Relaxed surfaces of SrGa12O19 (P63/mmc)

Miller indices refer to the conventional cell with roughly a = 5.8 Å, c = 22.8 Å. A slab's termination, or an adsorbate's site, needn't be the most stable one. Unless it was free, the lattice is the bulk crystal's, which may come from another functional.

A (11-27) slab (120 Ga, 190 O and 10 Sr atoms), relaxed in r2SCAN with the first 171 atoms held:
320
Lattice="10.0439 0 0 5.0219 30.5084 0 0 0 29.6916" pbc="T T F"
O 5.802 16.871 11.927
O 5.067 10.594 12.028
O 10.044 10.595 12.029
O 12.577 25.874 11.999
Ga 5.022 15.077 12.14
O 7.555 25.822 12.057
O 2.488 4.333 12.222
O 7.51 4.281 12.281
O 4.977 19.561 12.252
O 10.044 19.56 12.25
O 4.242 13.284 12.352
O 13.392 28.427 12.385
O 8.483 28.473 12.426
O 9.264 13.154 12.499
Ga 11.718 24.208 12.508
Ga 8.355 11.286 12.645
Ga 11.718 15.541 12.553
O 10.959 22.313 12.58
Ga 14.222 26.549 12.636
Ga 8.355 2.65 12.717
Sr 1.674 6.968 12.681
Ga 5.022 6.968 12.681
O 6.853 6.968 12.681
Ga 4.178 17.913 12.708
Ga 9.2 17.896 12.727
Ga 9.2 26.532 12.654
O 5.937 22.132 12.783
Ga 6.696 28.903 12.809
O 9.264 0.783 12.863
O 3.461 15.972 12.937
Ga 6.696 20.237 12.854
O 4.242 0.652 13.01
O 8.37 16.017 12.977
O 2.488 9.603 13.14
O 7.51 9.655 13.081
O 5.022 24.885 13.112
O 9.999 24.884 13.111
Ga 10.044 29.367 13.222
O 5.067 3.342 13.334
O 10.044 3.341 13.333
O 12.577 18.623 13.305
O 7.555 18.571 13.363
O 10.824 27.574 13.435
O 6.696 12.209 13.467
O 11.605 12.254 13.508
Ga 8.37 7.989 13.591
O 5.802 27.443 13.581
Ga 13.392 29.831 13.636
O 9.128 6.094 13.662
Ga 5.866 10.33 13.718
Ga 10.888 10.313 13.737
Ga 6.711 25.576 13.727
Ga 0.844 1.677 13.809
Ga 5.866 1.694 13.79
Ga 6.711 16.94 13.799
O 8.213 21.258 13.763
Ga 10.044 21.258 13.763
Sr 13.392 21.258 13.763
Ga 3.348 4.018 13.936
O 4.106 5.913 13.865
Ga 3.348 12.685 13.891
O 5.802 15.072 13.946
O 11.605 30.261 14.019
O 10.824 14.942 14.092
O 6.696 30.307 14.06
O 5.022 8.666 14.194
O 10.089 8.665 14.193
O 7.555 23.945 14.164
O 12.577 23.893 14.222
Ga 10.044 13.149 14.305
O 2.488 2.352 14.445
O 7.51 2.404 14.387
O 5.022 17.631 14.415
O 9.999 17.632 14.416
O 9.264 11.355 14.517
O 8.37 26.499 14.55
O 13.505 26.544 14.59
O 4.242 11.225 14.664
Ga 6.696 13.612 14.718
O 5.937 20.384 14.744
Ga 6.696 22.279 14.673
O 1.831 5.039 14.846
Sr 6.696 5.039 14.846
Ga 10.044 5.039 14.846
Ga 3.333 9.357 14.81
Ga 4.178 24.603 14.819
Ga 9.2 24.62 14.8
Ga 3.333 0.721 14.882
Ga 4.178 15.967 14.891
Ga 9.2 15.984 14.872
O 10.959 20.203 14.947
Ga 11.718 18.308 15.018
Ga 11.718 26.975 14.974
O 9.264 29.362 15.028
O 8.483 14.043 15.101
O 3.348 14.088 15.142
O 2.488 7.726 15.246
O 14.285 29.232 15.174
O 7.51 7.675 15.304
O 4.977 22.955 15.275
O 10.044 22.956 15.277
Ga 5.022 27.438 15.387
O 5.022 1.412 15.497
O 10.089 1.414 15.499
O 12.577 16.642 15.528
O 7.555 16.694 15.47
O 11.718 10.28 15.632
O 5.802 25.645 15.599
O 6.583 10.326 15.673
O 10.824 25.515 15.746
O 4.106 4.165 15.827
Ga 3.348 6.06 15.755
Ga 8.37 27.902 15.8
Ga 5.866 8.384 15.902
Ga 10.888 8.401 15.883
O 3.191 19.329 15.928
Ga 5.022 19.329 15.928
Sr 8.37 19.329 15.928
Ga 11.733 23.647 15.892
O 9.128 3.984 16.03
Ga 11.733 15.011 15.964
Ga 5.866 30.274 15.955
Ga 10.888 30.257 15.974
Ga 8.37 2.089 16.101
Ga 8.37 10.756 16.056
O 10.824 13.143 16.11
O 6.583 28.332 16.184
O 11.718 28.378 16.224
O 5.802 13.013 16.257
O 12.577 22.016 16.329
O 5.067 6.736 16.358
O 10.044 6.738 16.359
O 7.555 21.964 16.387
Ga 5.022 11.22 16.469
O 7.51 0.423 16.61
O 2.488 0.475 16.552
O 4.977 15.703 16.581
O 10.044 15.702 16.58
O 4.242 9.426 16.682
O 13.392 24.57 16.714
O 9.264 9.296 16.828
Ga 11.718 20.35 16.838
O 8.483 24.615 16.755
Ga 11.718 11.684 16.883
O 10.959 18.455 16.909
Sr 1.674 3.11 17.011
Ga 5.022 3.11 17.011
O 6.853 3.11 17.011
Ga 8.355 7.428 16.975
Ga 4.178 14.055 17.037
Ga 4.178 22.691 16.965
Ga 9.2 22.674 16.984
Ga 13.377 29.301 17.047
Ga 9.2 14.038 17.056
O 5.937 18.274 17.112
Ga 6.696 25.046 17.138
Ga 6.696 16.379 17.183
O 14.285 27.433 17.193
O 3.461 12.114 17.266
O 8.37 12.159 17.307
O 9.264 27.303 17.339
O 7.51 5.798 17.411
O 5.022 21.027 17.441
O 9.999 21.026 17.44
O 2.488 5.746 17.469
O 2.534 14.765 17.634
Ga 10.044 25.509 17.552
O 7.555 14.713 17.693
O 5.022 29.992 17.662
O 10.089 29.993 17.663
O 10.824 23.716 17.764
O 9.788 14.663 7.528
Ga 8.348 14.833 8.531
O 7.502 13.181 8.734
O 2.654 13.647 8.675
O 5.268 28.971 8.657
Ga 10.999 14.154 8.794
O 6.764 15.788 8.963
O 11.493 16.105 9.153
O 8.866 9.931 9.447
O 5.505 18.587 9.412
Ga 8.546 11.77 9.522
Ga 5.985 14.126 9.517
O 8.147 24.85 9.575
Ga 6.753 29.227 9.579
Sr 13.429 25.163 9.742
O 10.143 12.653 9.799
Ga 3.065 16.262 9.849
O 7.673 27.625 9.769
O 12.634 27.581 9.813
O 5.048 12.58 9.876
O 10.626 18.762 9.862
Ga 10.044 16.985 10.044
Ga 9.784 25.215 10.022
O 9.973 21.548 10.098
Ga 14.217 28.495 10.066
O 8.323 30.22 10.079
O 9.187 15.255 10.204
Ga 6.601 17.35 10.209
Ga 3.282 13.04 10.264
O 4.401 15.153 10.253
O 13.548 30.371 10.254
O 5.667 24.234 10.391
O 11.168 24.18 10.394
Ga 6.729 25.878 10.397
O 4.675 2.42 10.54
Ga 4.353 19.435 10.491
Ga 9.167 19.871 10.538
O 8.359 17.841 10.584
Ga 9.088 28.557 10.573
O 1.734 8.682 10.71
Ga 10.053 9.175 10.659
Sr 6.735 8.999 10.791
O 3.244 17.837 10.827
Ga 11.593 21.9 10.834
O 5.037 26.812 10.823
Ga 6.904 0.254 10.856
O 9.438 2.571 10.942
O 2.526 11.457 10.907
O 12.774 20.416 10.859
O 10.071 26.878 10.892
O 7.441 11.514 11.014
Ga 10.023 0.831 11.112
O 10.133 5.362 11.095
O 7.53 20.532 11.106
Ga 3.445 1.302 11.327
O 11.85 14.126 11.344
O 10.793 29.355 11.287
O 5.828 29.514 11.263
O 4.35 8.027 11.375
Ga 3.201 9.689 11.437
O 6.624 14.178 11.37
Ga 10.983 12.37 11.509
Ga 11.695 18.823 11.542
Sr 8.168 22.802 11.467
O 13.203 23.137 11.502
Ga 11.857 27.573 11.511
Ga 5.794 3.367 11.636
Ga 0.84 3.776 11.639
O 8.968 7.854 11.568
Ga 5.777 12.273 11.637
O 1.674 1.587 11.708
Ga 8.4 14.637 11.765
O 10.785 16.969 11.827
Ga 4.983 23.383 11.85
Ga 8.593 5.897 11.874
O 6.787 1.689 11.953
Ga 8.594 4.259 17.818
O 6.834 8.461 17.768
O 5.741 23.651 17.832
O 1.72 8.532 17.95
Ga 10.107 17.178 17.973
O 8.365 17.669 17.977
Ga 13.423 25.941 17.956
O 8.958 2.208 18.093
Ga 10.906 6.3 18.068
Ga 5.768 6.92 18.1
Ga 10.789 28.321 18.095
Ga 6.671 21.655 18.218
Ga 5.955 28.227 18.225
Ga 3.188 0.393 18.276
O 4.34 2.034 18.294
O 5.578 11.041 18.319
Ga 6.77 13.185 18.264
Sr 3.521 17.516 18.35
O 11.638 26.417 18.307
O 6.831 26.496 18.308
Ga 3.47 8.93 18.411
O 10.891 11.08 18.43
O 10.189 4.648 18.547
Ga 10.084 9.203 18.575
O 12.571 20.062 18.568
O 9.525 7.434 18.736
O 5.033 13.664 18.731
O 12.46 29.077 18.669
O 9.947 13.687 18.813
O 8.26 22.745 18.821
O 7.563 29.128 18.773
Sr 6.746 1.111 18.921
Ga 7.099 10.315 18.919
Ga 6.64 18.456 18.938
O 7.734 20.175 18.909
Ga 10.034 0.926 19.035
O 1.722 1.391 18.974
O 6.081 16.687 18.979
O 13.373 22.84 19.026
Ga 4.088 12.141 19.125
O 4.535 7.652 19.18
Ga 11.543 14.547 19.164
O 11.223 16.381 19.222
Ga 4.167 20.625 19.155
Ga 9.358 21.079 19.204
O 9.382 25.459 19.432
O 8.735 10.049 19.534
Ga 11.629 23.19 19.477
O 4.185 25.375 19.506
Ga 8.288 27.524 19.45
Ga 9.228 12.064 19.635
O 5.027 19.092 19.646
Ga 5.02 23.615 19.621
O 3.293 10.49 19.678
O 7.388 12.214 19.731
O 5.572 21.864 19.83
O 10.058 27.999 19.826
O 2.573 13.109 19.89
Ga 8.114 24.249 19.85
O 5.113 27.953 19.907
Ga 11.78 11.453 20.132
O 8.844 0.156 20.232
Ga 10.993 26.444 20.182
Ga 13.556 28.82 20.182
O 10.47 22.032 20.262
O 6.491 24.514 20.505
O 11.779 24.805 20.724
Ga 5.976 26.416 20.932
O 12.514 27.41 20.948
O 10.314 11.709 21.07
O 7.643 27.009 21.051
Ga 13.356 25.751 21.179
O 4.751 25.921 22.18

A (10-14) slab (72 Ga, 114 O and 6 Sr atoms), relaxed in r2SCAN with the first 68 atoms held:
192
Lattice="5.7988 0 0 0 30.3703 0 0 0 26.6995" pbc="T T F"
Ga 2.899 15.51 11.294
Ga 2.899 28.193 11.3
Ga 1.462 4.328 11.466
Ga 4.336 4.328 11.466
Sr 0 23.569 11.705
O 1.352 2.28 11.827
O 4.447 2.28 11.827
O 2.899 23.465 11.823
O 0 11.225 11.919
Ga 1.437 12.449 11.933
Ga 4.362 12.449 11.933
O 2.899 11.197 11.954
O 0 26.351 11.987
O 2.899 26.382 11.954
Ga 2.899 1.257 12.116
O 0 13.925 12.128
Ga 2.899 21.436 12.056
O 2.899 13.896 12.254
O 0 16.949 12.412
O 2.899 16.92 12.538
Ga 0 29.588 12.55
Ga 0 9.409 12.61
O 0 4.463 12.712
O 2.899 4.495 12.679
Ga 1.462 18.396 12.733
Ga 4.336 18.396 12.733
O 0 19.649 12.712
O 2.899 19.62 12.747
O 0 7.38 12.843
O 1.548 28.565 12.839
O 4.251 28.565 12.839
Sr 2.899 7.277 12.961
Ga 1.437 26.518 13.199
Ga 4.362 26.518 13.199
Ga 0 2.653 13.366
Ga 0 15.335 13.372
O 1.586 21.96 13.53
O 4.213 21.96 13.53
O 2.899 0.507 13.838
O 0 0.628 13.793
Ga 2.899 10.774 13.833
O 1.411 24.735 13.819
O 4.388 24.735 13.819
O 1.489 9.52 13.853
O 4.31 9.52 13.853
Ga 2.899 23.487 13.865
O 1.548 12.348 14.009
O 4.251 12.348 14.009
Ga 0 6.169 14.216
Ga 2.899 13.762 14.216
Ga 0 21.355 14.216
Ga 2.899 28.947 14.216
O 1.548 15.176 14.423
O 4.251 15.176 14.423
O 1.411 2.789 14.613
O 4.388 2.789 14.613
Ga 2.899 4.037 14.567
Ga 2.899 16.75 14.6
O 1.489 18.004 14.579
O 4.31 18.004 14.579
O 0 26.896 14.639
O 2.899 27.017 14.595
O 1.586 5.564 14.903
O 4.213 5.564 14.903
Ga 0 12.189 15.061
Ga 0 24.871 15.066
Ga 1.437 1.006 15.233
Ga 4.362 1.006 15.233
O 1.416 5.602 7.948
O 4.164 5.262 7.984
Ga 1.232 7.399 8.143
O 2.894 14.345 8.14
O 0.205 26.316 8.099
O 5.794 14.456 8.181
Sr 2.77 27.091 8.161
O 0.039 29.514 8.16
O 2.903 29.483 8.181
Ga 1.463 15.712 8.334
Ga 4.329 15.713 8.333
O 2.897 16.988 8.345
O 5.781 22.753 8.322
O 5.797 16.969 8.448
Ga 5.716 4.841 8.649
O 2.893 20.189 8.553
Ga 0.004 24.566 8.577
O 5.638 8.146 8.849
O 5.793 20.291 8.848
O 2.887 22.763 8.76
O 2.828 7.829 8.85
O 2.89 10.758 8.947
Ga 1.459 21.511 8.888
Ga 4.32 21.508 8.883
O 1.382 1.512 9.082
O 4.453 1.491 9.074
Ga 2.885 12.654 9.064
Ga 2.925 2.334 9.228
Ga 1.454 29.841 9.25
Ga 4.387 29.799 9.197
Ga 3.047 5.888 9.335
Ga 2.897 18.591 9.433
Sr 5.733 10.542 9.475
O 4.379 25.035 9.714
O 1.244 24.845 9.957
O 4.3 27.971 10.016
O 0.019 3.794 10.135
O 2.889 3.963 10.084
Ga 2.88 9.275 10.146
O 1.334 12.761 10.059
O 4.441 12.769 10.059
Ga 5.794 14.117 10.081
Ga 2.881 24.116 10.132
Ga 5.79 26.82 10.056
O 1.484 27.98 10.054
O 1.35 15.586 10.306
O 4.447 15.588 10.306
Ga 0.008 1.785 10.385
Ga -0.001 17.156 10.362
O 1.388 18.458 10.629
O 4.409 18.459 10.629
O 1.48 6.118 10.675
O 4.341 6.111 10.751
Ga 5.777 7.389 10.775
Ga 5.795 20.096 10.768
O 1.405 21.378 10.821
O 4.387 21.381 10.817
O 0.001 30.301 10.843
O 2.89 30.199 10.899
O 1.298 8.914 11.091
O 4.432 8.892 11.109
Sr 2.9 20.425 15.264
O 5.794 20.149 15.582
O 1.475 29.378 15.591
O 0 7.904 15.698
Ga 1.441 9.233 15.713
Ga 4.359 9.233 15.712
Ga 5.796 28.336 15.711
O 4.253 29.344 15.712
Ga 0.001 18.013 15.8
O 5.785 23.088 15.845
O 2.899 7.979 15.918
O 2.9 10.624 15.946
O 2.889 22.976 15.852
O 0 10.57 16.013
O 2.9 13.633 16.186
O 0 13.563 16.253
O 0.013 1.317 16.412
Ga 2.892 5.929 16.382
O 0.001 16.262 16.418
Ga 2.868 26.482 16.369
O 2.963 1.072 16.529
O 2.9 16.337 16.525
O 2.907 4.057 16.585
Ga 1.406 14.991 16.62
Ga 4.394 14.991 16.62
O 1.398 25.347 16.574
O 4.358 25.378 16.588
Sr 5.754 3.976 16.769
Ga 1.446 23.346 17.13
Ga 4.323 23.351 17.127
O 1.318 18.72 17.324
O 4.486 18.711 17.331
Ga 2.9 12.11 17.359
Ga 2.899 17.923 17.437
Ga 5.79 20.213 17.463
Ga 0 7.467 17.559
O 5.777 27.576 17.562
O 2.747 27.845 17.612
Ga 3.567 29.621 17.59
Ga 2.873 2.555 17.763
O 1.584 6.485 17.783
O 4.216 6.481 17.779
Ga 5.78 25.754 17.752
Ga 2.9 7.961 17.933
O 1.289 9.029 17.896
O 4.511 9.027 17.898
O 1.364 21.413 17.871
O 4.403 21.408 17.857
Ga 0.001 10.526 17.976
Ga 5.79 1.375 18.32
O 1.302 11.833 18.277
O 4.497 11.832 18.277
O 5.781 24.034 18.346
Ga 1.066 28.892 18.253
Ga 0 13.378 18.353
O 1.414 14.545 18.385
O 4.385 14.544 18.385
O 2.885 23.522 18.44
O 1.27 2.637 18.523
O 5.246 29.956 18.456
O 4.459 2.594 18.553
Ga 2.889 21.723 18.828
O 2.22 30.115 18.78

A (11-26) slab (120 Ga, 190 O and 10 Sr atoms), relaxed in r2SCAN with the first 162 atoms held:
320
Lattice="10.0439 0 0 0 28.6614 0 0 0 29.4416" pbc="T T F"
Ga 4.178 2.677 12.044
Ga 6.696 5.038 12.039
Ga 0.844 17.007 12.044
Ga 8.37 19.368 12.039
Ga 1.674 0.333 12.094
Ga 9.2 2.661 12.065
O 9.264 7.303 12.069
Ga 3.348 14.663 12.094
Ga 5.866 16.992 12.065
O 5.802 21.634 12.069
O 0.045 10.011 12.189
O 5.022 10.009 12.188
O 0 24.34 12.188
O 4.977 24.341 12.189
O 4.106 12.779 12.308
O 0.915 27.11 12.308
Ga 0 5.531 12.417
Ga 5.022 19.862 12.417
O 9.128 12.614 12.525
O 5.937 26.945 12.525
O 5.022 1.054 12.645
O 9.999 1.052 12.644
O 0 15.384 12.645
O 5.067 15.383 12.644
Ga 8.37 10.73 12.739
Ga 6.696 25.061 12.739
O 0.78 3.759 12.764
Ga 3.348 6.025 12.794
Ga 0.844 8.402 12.769
Ga 5.866 8.386 12.789
O 4.242 18.09 12.764
Ga 1.674 20.356 12.794
Ga 4.178 22.732 12.769
Ga 9.2 22.717 12.789
O 5.802 3.64 12.92
O 9.264 17.971 12.92
O 1.561 6.483 13.143
O 3.461 20.814 13.143
Ga 6.711 1.789 13.207
O 6.696 6.532 13.181
Ga 8.355 16.12 13.207
O 8.37 20.862 13.181
O 2.488 9.154 13.31
O 2.534 23.485 13.31
O 7.51 9.107 13.372
O 7.555 23.438 13.372
Sr 1.674 11.817 13.569
Ga 5.022 11.817 13.569
O 6.853 11.817 13.569
Ga 0 26.148 13.569
Sr 3.348 26.148 13.569
O 8.213 26.148 13.569
O 2.534 0.148 13.827
O 7.555 0.196 13.765
O 2.488 14.479 13.827
O 7.51 14.527 13.765
Ga 8.355 7.514 13.931
Ga 6.711 21.845 13.931
O 3.461 2.82 13.994
O 8.37 2.771 13.957
O 6.696 17.102 13.957
O 1.561 17.151 13.994
O 9.264 5.663 14.218
O 5.802 19.993 14.218
Ga 9.2 0.917 14.349
Ga 1.674 3.278 14.344
Ga 5.866 15.247 14.349
Ga 3.348 17.609 14.344
Ga 4.178 0.901 14.369
O 4.242 5.544 14.373
Ga 8.37 12.904 14.399
Ga 0.844 15.232 14.369
O 0.78 19.874 14.373
Ga 6.696 27.234 14.399
O 0 8.249 14.492
O 5.067 8.251 14.493
O 5.022 22.58 14.492
O 9.999 22.582 14.493
O 9.128 11.019 14.613
O 5.937 25.35 14.613
Ga 5.022 3.772 14.721
Ga 0 18.102 14.721
O 4.106 10.854 14.829
O 0.915 25.185 14.829
O 0.045 13.623 14.948
O 5.022 13.625 14.949
O 0 27.955 14.949
O 4.977 27.954 14.948
Ga 3.348 8.97 15.043
Ga 1.674 23.301 15.043
O 5.802 1.999 15.068
Ga 8.37 4.265 15.098
Ga 0.844 6.626 15.093
Ga 5.866 6.642 15.073
O 9.264 16.33 15.068
Ga 6.696 18.596 15.098
Ga 4.178 20.957 15.093
Ga 9.2 20.972 15.073
O 0.78 1.88 15.224
O 4.242 16.211 15.224
O 6.583 4.723 15.448
O 8.483 19.054 15.448
Ga 1.689 0.029 15.511
O 1.674 4.772 15.485
Ga 3.333 14.36 15.511
O 3.348 19.103 15.485
O 7.51 7.395 15.615
O 7.555 21.725 15.615
O 2.488 7.347 15.677
O 2.534 21.678 15.677
Ga 0 10.057 15.873
O 1.831 10.057 15.873
Sr 6.696 10.057 15.873
O 3.191 24.388 15.873
Ga 5.022 24.388 15.873
Sr 8.37 24.388 15.873
O 7.51 12.719 16.131
O 2.488 12.767 16.069
O 2.534 27.097 16.069
O 7.555 27.05 16.131
Ga 3.333 5.754 16.235
Ga 1.689 20.085 16.235
O 3.348 1.011 16.261
O 8.483 1.06 16.298
O 1.674 15.342 16.261
O 6.583 15.391 16.298
O 4.242 3.903 16.522
O 0.78 18.234 16.522
Ga 6.696 1.518 16.648
Ga 8.37 15.849 16.648
O 9.264 3.784 16.678
Ga 3.348 11.144 16.703
Ga 0.844 13.488 16.653
Ga 5.866 13.472 16.673
O 5.802 18.114 16.678
Ga 1.674 25.474 16.703
Ga 4.178 27.818 16.653
Ga 9.2 27.803 16.673
O 0.045 6.491 16.798
O 5.022 6.489 16.797
O 0 20.82 16.797
O 4.977 20.822 16.798
O 4.106 9.26 16.917
O 0.915 23.59 16.917
Ga 0 2.012 17.025
Ga 5.022 16.342 17.025
O 9.128 9.095 17.133
O 5.937 23.425 17.133
Ga 8.37 7.21 17.347
O 0 11.865 17.254
O 5.067 11.863 17.252
Ga 6.696 21.541 17.347
O 5.022 26.195 17.254
O 9.999 26.194 17.252
O 0.78 0.24 17.372
Ga 3.348 2.505 17.402
Ga 0.844 4.882 17.377
Ga 5.866 4.866 17.397
O 4.242 14.57 17.372
Ga 1.674 16.836 17.402
Ga 4.178 19.213 17.377
Ga 9.2 19.197 17.397
O 1.211 1.308 7.785
O 5.29 4.837 7.892
O 9.785 19.048 7.867
Ga 6.79 5.056 8.779
Ga 8.333 19.321 8.826
Ga 10.04 1.028 8.974
Sr 3.147 1.151 9.011
O 7.677 3.483 9.092
O 2.64 18.132 9.11
O 8.302 0.729 9.249
O 2.592 3.663 9.196
O 8.347 6.07 9.228
O 7.485 17.681 9.166
Ga 0.955 18.677 9.174
O 6.747 20.298 9.195
Ga 4.246 4.373 9.344
O 3.586 6.347 9.384
O 9.529 8.842 9.431
O 1.452 20.637 9.395
O 5.444 23.124 9.445
Ga 9.126 4.403 9.827
Ga 5.947 18.704 9.844
Ga 6.832 1.77 9.856
O 4.454 9.073 9.868
O 4.957 11.954 9.908
O 0.553 23.331 9.87
O 9.984 26.111 9.852
O 5.789 0.164 9.981
Ga 1.97 6.599 10.019
Ga 8.553 16.339 10.021
Ga 3.077 20.936 10.027
O 8.947 14.486 10.105
O 5.067 2.817 10.24
Ga 5.044 7.302 10.178
Ga 10.035 21.591 10.206
O 1.073 28.614 10.232
O 0.051 2.87 10.333
Ga 8.438 7.674 10.328
O 0.092 17.218 10.292
Ga 6.594 22.012 10.317
Ga 0.631 9.753 10.439
O 5.015 17.201 10.367
Ga 4.327 24.14 10.438
Ga 9.17 24.568 10.45
O 0.721 5.405 10.523
O 5.865 5.54 10.456
Ga 5.833 10.316 10.456
O 4.359 19.782 10.545
O 9.191 19.847 10.463
Ga 1.526 26.737 10.536
Ga 3.325 12.168 10.649
O 6.694 8.148 10.725
O 8.345 22.433 10.701
O 2.702 25.094 10.692
Ga 1.785 3.545 10.849
O 2.253 10.681 10.765
Ga 3.255 17.794 10.786
O 1.752 8.183 10.909
O 3.236 22.526 10.93
O 7.47 10.96 10.975
O 7.524 25.192 10.985
Sr 8.281 27.646 11.024
O 1.925 13.461 11.16
Sr 6.877 13.348 11.271
O 3.229 27.746 11.309
Ga 0.04 13.847 11.396
O 2.568 1.923 11.463
Ga 3.372 9.2 11.545
O 2.506 16.194 11.474
O 7.487 16.18 11.545
Ga 1.646 23.626 11.482
Ga 5.008 28.137 11.45
O 7.552 1.943 11.574
O 3.297 4.526 11.72
O 8.483 4.578 11.693
O 6.608 18.879 11.714
O 1.769 18.804 11.757
O 4.27 7.406 11.961
O 0.726 21.707 11.985
O 5.774 0.137 17.48
O 9.318 14.497 17.456
O 1.561 2.965 17.749
O 6.747 3.017 17.721
O 3.436 17.325 17.727
O 8.275 17.4 17.684
O 2.492 5.6 17.868
O 2.557 20.024 17.897
Ga 6.672 27.004 17.897
O 7.476 5.621 17.979
Ga 5.036 8.067 17.991
Ga 8.398 12.578 17.959
O 7.538 20.011 17.968
Ga 10.004 22.357 18.046
O 6.815 8.458 18.132
Sr 3.167 22.856 18.17
O 8.119 22.744 18.282
Sr 1.763 8.559 18.417
O 2.52 11.012 18.456
O 6.808 13.678 18.512
O 2.574 25.244 18.466
O 8.292 28.021 18.532
Ga 8.259 3.998 18.593
O 1.699 13.771 18.741
Ga 6.789 18.41 18.655
O 7.791 25.523 18.677
O 3.35 28.057 18.717
O 7.342 11.111 18.75
Ga 6.719 24.037 18.792
O 9.323 2.138 18.919
Ga 8.518 9.468 18.905
O 5.685 16.423 18.896
O 4.179 2.003 18.985
Ga 0.874 11.636 18.992
Ga 5.717 12.065 19.004
O 0.853 16.358 18.978
Ga 4.211 25.888 18.985
Ga 9.413 26.452 19.002
O 9.993 4.673 19.108
Ga 3.45 14.192 19.125
O 5.029 19.003 19.074
O 9.951 18.986 19.15
Ga 1.606 28.53 19.114
O 4.977 4.726 19.202
O 8.971 7.59 19.209
Ga 0.009 14.613 19.236
Ga 5 0.241 19.264
O 1.096 21.719 19.337
Ga 8.074 0.944 19.422
Ga 6.967 15.269 19.414
Ga 1.491 19.866 19.421
O 4.255 7.38 19.46
O 5.087 24.25 19.534
Ga 0.918 3.141 19.615
Ga 3.212 5.773 19.585
O 0.06 10.094 19.589
O 9.491 12.873 19.571
Ga 4.097 17.501 19.597
O 5.59 27.132 19.574
O 4.6 13.08 19.996
O 8.592 15.568 20.046
O 0.515 27.363 20.01
O 6.458 1.196 20.058
Ga 5.798 3.17 20.098
O 1.697 1.473 20.213
O 7.452 3.88 20.246
O 1.742 6.814 20.193
O 3.297 15.906 20.247
O 2.367 4.06 20.35
Ga 9.089 17.528 20.267
O 7.404 18.073 20.331
O 2.558 18.523 20.275
Sr 6.896 6.392 20.43
Ga 0.004 6.515 20.468
Ga 1.711 16.883 20.616
Ga 3.254 2.487 20.662
O 4.754 2.706 21.549
O 0.259 17.156 21.575
O 8.833 6.236 21.657
